Relaxed structures from a DFT study of a free-standing 1.24 nm thick (100) film of CoSi2 (Fm-3m); 9 atomic layers, both faces Si-terminated, with 7.1 H atoms/nm² adsorbed in an ordered layer on the top face

They can include metastable forms, forms that only their symmetry keeps from distorting, and reference structures, such as a clean host or a free molecule. Many lattices were held, and may come from another functional.

A film (4 Co, 1 H and 10 Si atoms), relaxed in PBEsol:
15
Lattice="3.757 0 0 0 3.757 0 0 0 25.6" pbc="T T F"
Si 1.891 0.005 7.464
Si 0.01 1.884 7.46
Co 1.888 1.883 8.77
Si 1.883 0.004 10.099
Si 0.008 1.882 10.096
Co 0.005 0.004 11.422
Si 1.881 0.005 12.771
Si 0 1.883 12.774
Co 1.876 1.883 14.121
Si 1.868 0.005 15.446
Si 3.753 1.883 15.413
Co 3.744 0.006 16.828
Si 1.862 0.006 17.986
Si 3.718 1.884 18.173
H 3.746 1.891 19.677

A film (4 Co, 1 H and 10 Si atoms), relaxed in PBEsol:
15
Lattice="3.757 0 0 0 3.757 0 0 0 25.6" pbc="T T F"
Si 1.768 0.018 7.395
Si 3.643 1.896 7.391
Co 1.763 1.897 8.701
Si 1.758 0.019 10.029
Si 3.64 1.899 10.028
Co 3.634 0.022 11.351
Si 1.754 0.016 12.705
Si 3.628 1.901 12.698
Co 1.747 1.896 14.045
Si 1.741 0.025 15.357
Si 3.623 1.882 15.367
Co 3.617 0.005 16.736
Si 3.615 1.856 17.907
Si 1.738 3.505 18.098
H 1.735 0.151 19.549

A film (4 Co, 1 H and 10 Si atoms), relaxed in r2SCAN:
15
Lattice="3.757 0 0 0 3.757 0 0 0 25.6" pbc="T T F"
Si 0.054 1.799 7.408
Si 1.935 3.678 7.4
Co 1.933 1.799 8.702
Si 0.054 1.799 10.037
Si 1.935 3.678 10.033
Co 0.057 3.678 11.353
Si 0.052 1.799 12.704
Si 1.935 3.678 12.696
Co 1.932 1.799 14.037
Si 0.061 1.799 15.345
Si 1.922 3.678 15.349
Co 0.046 3.678 16.729
Si 1.899 3.678 17.875
Si 3.516 1.799 18.106
H 0.159 1.799 19.541
